Relaxed structures: Fm-3m Rb2PbCl6(111) on P42/nmc ZrO2(101)

1 cell of Rb2PbCl6(111) on 2 of ZrO2(101), with [1-10] along [010]; the film is strained by +1.8% and +0.3% in the plane and −0.5% along its normal. The learned potential PET-MAD placed the film on the substrate, for up to three pairs of terminations. DFT then relaxed up to 6 Å on each side of the interface, with the rest of the substrate held and the rest of the film rigid, and the same atoms of each slab alone.

The interface (24 Cl, 56 O, 4 Pb, 8 Rb and 28 Zr atoms), relaxed in r2SCAN+rVV10:
120
Lattice="-7.1917 0 0 -3.5958 -6.3232 0 0 0 56" pbc="T T F"
O -5.413 -0.567 6.921
O -1.818 -0.567 6.921
O -7.19 -4.065 7.136
O -3.594 -4.065 7.136
Zr -8.994 -5.008 7.75
Zr -5.399 -5.008 7.75
Zr -7.173 -1.747 7.867
Zr -3.577 -1.747 7.867
O -5.387 -2.622 8.439
O -1.791 -2.622 8.439
O -7.2 -6.211 8.698
O -3.604 -6.211 8.698
O -8.995 -4.787 9.835
O -5.399 -4.787 9.835
O -7.187 -2.025 10.102
O -3.591 -2.025 10.102
Zr -7.19 -6.034 10.749
Zr -3.594 -6.034 10.749
Zr -5.392 -2.908 10.695
Zr -1.796 -2.908 10.695
O -5.393 -0.58 11.321
O -1.797 -0.58 11.321
O -7.193 -4.152 11.601
O -3.597 -4.152 11.601
O -5.394 -2.713 12.785
O -1.798 -2.713 12.785
O -7.192 -6.301 13.079
O -3.596 -6.301 13.079
Zr -7.192 -3.995 13.671
Zr -3.596 -3.995 13.671
Zr -5.394 -0.834 13.671
Zr -1.798 -0.834 13.671
O -8.99 -4.852 14.264
O -5.394 -4.852 14.264
O -7.192 -2.117 14.558
O -3.596 -2.117 14.558
O -5.394 -0.668 15.742
O -1.798 -0.668 15.742
O -7.192 -4.256 16.037
O -3.596 -4.256 16.037
Zr -8.99 -5.112 16.629
Zr -5.394 -5.112 16.629
Zr -7.192 -1.951 16.629
Zr -3.596 -1.951 16.629
O -5.394 -2.807 17.221
O -1.798 -2.807 17.221
O -7.192 -0.072 17.516
O -3.596 -0.072 17.516
O -8.99 -4.946 18.7
O -5.394 -4.946 18.7
O -7.192 -2.211 18.995
O -3.596 -2.211 18.995
Zr -7.192 -6.229 19.587
Zr -3.596 -6.229 19.587
Zr -5.394 -3.067 19.587
Zr -1.798 -3.067 19.587
O -5.394 -0.762 20.179
O -1.798 -0.762 20.179
O -7.192 -4.35 20.474
O -3.596 -4.35 20.474
O -5.315 -2.895 21.657
O -1.811 -2.894 21.656
O -7.248 -0.153 21.941
O -3.57 -0.202 21.968
Zr -7.261 -4.204 22.543
Zr -3.609 -4.193 22.55
Zr -5.433 -0.99 22.514
Zr -1.802 -1.052 22.563
O -9.021 -5.099 22.938
O -5.436 -4.99 23.245
O -7.158 -2.3 23.355
O -3.489 -2.358 23.542
O -5.379 -0.843 24.562
O -1.646 -0.832 24.641
O -7.357 -4.427 24.858
O -3.544 -4.619 25.011
Zr -5.574 -5.22 25.402
Zr -7.2 -2.152 25.413
Zr -3.524 -2.161 25.569
Zr -9.089 -5.55 25.783
O -5.395 -3.106 26.024
O -1.769 -2.922 26.268
O -3.535 -0.207 26.336
O -6.838 -0.531 26.614
Cl -5.434 -5.297 28.478
Cl -8.88 -5.089 28.65
Cl -3.786 -2.007 28.699
Rb -7.371 -2.047 28.931
Pb -3.72 -4.175 29.989
Cl -3.655 -6.272 31.452
Cl -5.58 -3.303 31.511
Cl -2.016 -3.142 31.583
Rb -3.72 -0.01 31.569
Cl -7.325 -4.262 34.423
Rb -3.733 -4.232 34.428
Cl -5.532 -1.06 34.422
Cl -1.946 -1.071 34.422
Pb -3.735 -0.022 35.88
Cl -9.121 -5.3 37.339
Cl -5.533 -5.303 37.333
Rb -7.332 -2.132 37.33
Cl -3.734 -2.103 37.337
Cl -5.541 -3.179 40.25
Cl -1.936 -3.167 40.249
Rb -3.733 -0.016 40.256
Cl -0.133 -0.047 40.25
Pb -7.331 -2.13 41.707
Cl -7.33 -4.211 43.164
Rb -3.736 -4.24 43.157
Cl -5.533 -1.087 43.16
Cl -1.93 -1.085 43.166
Cl -9.16 -5.303 46.09
Cl -5.518 -5.285 46.092
Cl -3.729 -2.204 46.094
Rb -7.327 -2.139 46.061
Pb -3.734 -4.265 47.61
Rb -3.736 -0.057 48.72
Cl -5.549 -3.2 49.014
Cl -1.907 -3.214 49.01
Cl -0.151 -0.056 49.012

The strained slab of Fm-3m Rb2PbCl6(111) alone (24 Cl, 4 Pb and 8 Rb atoms), relaxed in r2SCAN+rVV10:
36
Lattice="-7.1917 0 0 -3.5958 -6.3232 0 0 0 33.6" pbc="T T F"
Cl -9.1 -5.298 6.6
Cl -5.552 -5.287 6.602
Cl -3.721 -2.119 6.605
Rb -7.32 -2.116 6.877
Pb -3.726 -4.236 7.991
Cl -3.731 -6.295 9.507
Cl -5.496 -3.205 9.511
Cl -1.948 -3.215 9.508
Rb -3.725 -0.037 9.525
Cl -7.316 -4.291 12.427
Rb -3.724 -4.26 12.432
Cl -5.522 -1.088 12.426
Cl -1.936 -1.099 12.426
Pb -3.725 -0.05 13.884
Cl -9.112 -5.328 15.343
Cl -5.523 -5.331 15.337
Rb -7.322 -2.16 15.334
Cl -3.724 -2.132 15.341
Cl -5.532 -3.207 18.253
Cl -1.926 -3.196 18.253
Cl -0.124 -0.075 18.254
Rb -3.724 -0.044 18.259
Pb -7.321 -2.158 19.711
Rb -3.726 -4.268 21.161
Cl -7.32 -4.239 21.168
Cl -5.523 -1.116 21.164
Cl -1.92 -1.113 21.17
Cl -9.15 -5.331 24.094
Cl -5.508 -5.313 24.096
Rb -7.318 -2.168 24.064
Cl -3.72 -2.233 24.098
Pb -3.724 -4.293 25.614
Rb -3.727 -0.085 26.724
Cl -5.54 -3.229 27.018
Cl -1.897 -3.242 27.014
Cl -0.141 -0.084 27.015
